LaAgAs (P63/mmc)

The starting structure is a guess, made by putting other elements into a known structure and scaling its cell.

How was it computed?
We optimised the atoms and lattice with plane-wave r2SCAN in our DFT code, keeping the symmetry. For comparison we relaxed it with the hybrid HSE06 (our DFT code), PBEsol (our DFT code) and the machine-learned potential PET-MAD-S 1.6.

Computing times, on virtual CPUs of a shared AMD EPYC server
Method | k-points | One run
r2SCAN (our DFT code) | 10×10×5 | 33 s on 1 CPU
r2SCAN (VASP) | 10×10×5 | not given
PBEsol (our DFT code) | 10×10×5 | 24 s on 1 CPU
r2SCAN+D3(BJ) (VASP) | 10×10×5 | not given
HSE06 (our DFT code) | 8×8×4 | 29 s on 6 CPUs
HISS (our DFT code) | 8×8×4 | 32 s on 6 CPUs
PET-MAD-S 1.6 | n/a | under 1 s on 1 CPU
One run is the wall time to compute the 6-atom cell from scratch, at fixed geometry with those k-points, plus any analysis of its bands, orbitals and charges, which differs between methods.

HSE06 tends to make a metal's bands too wide and its moments too large, so a GGA is often nearer to measurement. The density of states is a broadened average over interpolated bands, and can be 20% or more from the value at the Fermi level itself.

Where are the atoms?
The crystal is hexagonal (P63/mmc). Its primitive cell in POSCAR format:
LaAgAs
1.0
4.4437 0 0
-2.2218 3.8483 0
0 0 8.3901
As Ag La
2 2 2
Direct
0.3333 0.6667 0.75
0.6667 0.3333 0.25
0.3333 0.6667 0.25
0.6667 0.3333 0.75
0 0 0
0 0 0.5

What is known of its stability?
At 0 K, r2SCAN finds no imaginary vibration at the zone centre.

What does the calculation predict?
Property | r2SCAN | HSE06 | PBEsol | PET-MAD-S 1.6
Formation energy (eV/atom) | −0.925 | −0.932 | −0.831 | −0.925
Volume per atom (Å³) | 23.91 | 23.83 | 22.94 | 24.00
Bulk modulus (GPa) | n/a | 78 | 84 | 69
Density of states at E_F (states/eV per atom) | 0.88 | 0.76 | 0.88 | n/a
Shear modulus (GPa) | n/a | n/a | 42 | 27
Debye temperature from elasticity (K) | n/a | n/a | 270 | 220
Highest phonon at Γ (cm⁻¹) | 201 | 206 | 209 | 170

It has no band gap in r2SCAN. It has none in HSE06 or HISS either.